Relaxed crystal structures

Na2Mn3Cl8 (R-3m), relaxed in r2SCAN+rVV10:
{"group": "R-3m", "cell": {"a": 7.366, "c": 19.423}, "sites": [["Na", "6c", 0, 0, 0.1591], ["Mn", "9e", 0.5, 0, 0], ["Cl", "6c", 0, 0, 0.406], ["Cl", "18h", 0.8263, 0.1737, 0.0733]]}

CsMn2Cl6 (P21/m), relaxed in r2SCAN+rVV10:
{"group": "P2_1/m", "cell": {"a": 8.584, "b": 9.061, "c": 12.223, "beta": 90.78}, "sites": [["Cs", "2e", 0.0228, 0.25, 0.3681], ["Cs", "2e", 0.523, 0.25, 0.1286], ["Mn", "2a", 0, 0, 0], ["Mn", "2d", 0.5, 0, 0.5], ["Mn", "2e", 0.1894, 0.25, 0.7224], ["Mn", "2e", 0.691, 0.25, 0.7708], ["Cl", "2e", 0.0695, 0.25, 0.0531], ["Cl", "2e", 0.4275, 0.25, 0.8347], ["Cl", "2e", 0.5734, 0.25, 0.458], ["Cl", "2e", 0.921, 0.25, 0.6582], ["Cl", "4f", 0.1254, 0.0217, 0.8297], ["Cl", "4f", 0.2479, 0.0646, 0.5815], ["Cl", "4f", 0.2476, 0.5666, 0.0807], ["Cl", "4f", 0.3733, 0.5098, 0.328]]}

MnGeTe2 (R-3m), relaxed in r2SCAN+rVV10:
{"group": "R-3m", "cell": {"a": 4.15, "c": 20.382}, "sites": [["Mn", "3a", 0, 0, 0], ["Ge", "3b", 0, 0, 0.5], ["Te", "6c", 0, 0, 0.2532]]}

MnCl3 (R-3m), relaxed in r2SCAN+rVV10:
{"group": "R-3m", "cell": {"a": 6.795, "c": 33.968}, "sites": [["Mn", "3a", 0, 0, 0], ["Mn", "3b", 0, 0, 0.5], ["Mn", "6c", 0, 0, 0.4098], ["Cl", "18h", 0.1637, 0.8363, 0.0409], ["Cl", "18h", 0.488, 0.512, 0.1266]]}

Mn3Cl8 (R-3m), relaxed in r2SCAN+rVV10:
{"group": "R-3m", "cell": {"a": 7.054, "c": 17.98}, "sites": [["Mn", "3a", 0, 0, 0], ["Mn", "6c", 0, 0, 0.3617], ["Cl", "6c", 0, 0, 0.241], ["Cl", "18h", 0.1597, 0.8403, 0.0797]]}

Mn2CrCl7 (R-3m), relaxed in r2SCAN+rVV10:
{"group": "R-3m", "cell": {"a": 7.03, "c": 33.006}, "sites": [["Mn", "3a", 0, 0, 0], ["Mn", "9d", 0.5, 0, 0.5], ["Cr", "6c", 0, 0, 0.4114], ["Cl", "18h", 0.1729, 0.8271, 0.0412], ["Cl", "18h", 0.4979, 0.5021, 0.1217], ["Cl", "6c", 0, 0, 0.1256]]}

Mn2CrI7 (R-3m), relaxed in r2SCAN+rVV10:
{"group": "R-3m", "cell": {"a": 8.078, "c": 38.385}, "sites": [["Mn", "3a", 0, 0, 0], ["Mn", "9d", 0.5, 0, 0.5], ["Cr", "6c", 0, 0, 0.4136], ["I", "18h", 0.1705, 0.8295, 0.0413], ["I", "18h", 0.501, 0.499, 0.1218], ["I", "6c", 0, 0, 0.1259]]}

Mn2CrI3Br4 (C2/m), relaxed in r2SCAN+rVV10:
{"group": "C2/m", "cell": {"a": 13.299, "b": 7.635, "c": 13.354, "beta": 111.18}, "sites": [["Mn", "2a", 0, 0, 0], ["Mn", "2c", 0, 0, 0.5], ["Mn", "4e", 0.25, 0.25, 0], ["Cr", "4i", 0.4126, 0, 0.7524], ["I", "4i", 0.1947, 0, 0.661], ["I", "8j", 0.0814, 0.2523, 0.3881], ["Br", "4i", 0.1245, 0, 0.889], ["Br", "4i", 0.3772, 0, 0.1354], ["Br", "8j", 0.1243, 0.2534, 0.1207]]}

Mn2CrI4Br3 (R-3m), relaxed in r2SCAN+rVV10:
{"group": "R-3m", "cell": {"a": 7.887, "c": 36.029}, "sites": [["Mn", "3a", 0, 0, 0], ["Mn", "9d", 0.5, 0, 0.5], ["Cr", "6c", 0, 0, 0.4062], ["Br", "18h", 0.1746, 0.8254, 0.0373], ["I", "18h", 0.501, 0.499, 0.118], ["I", "6c", 0, 0, 0.1221]]}
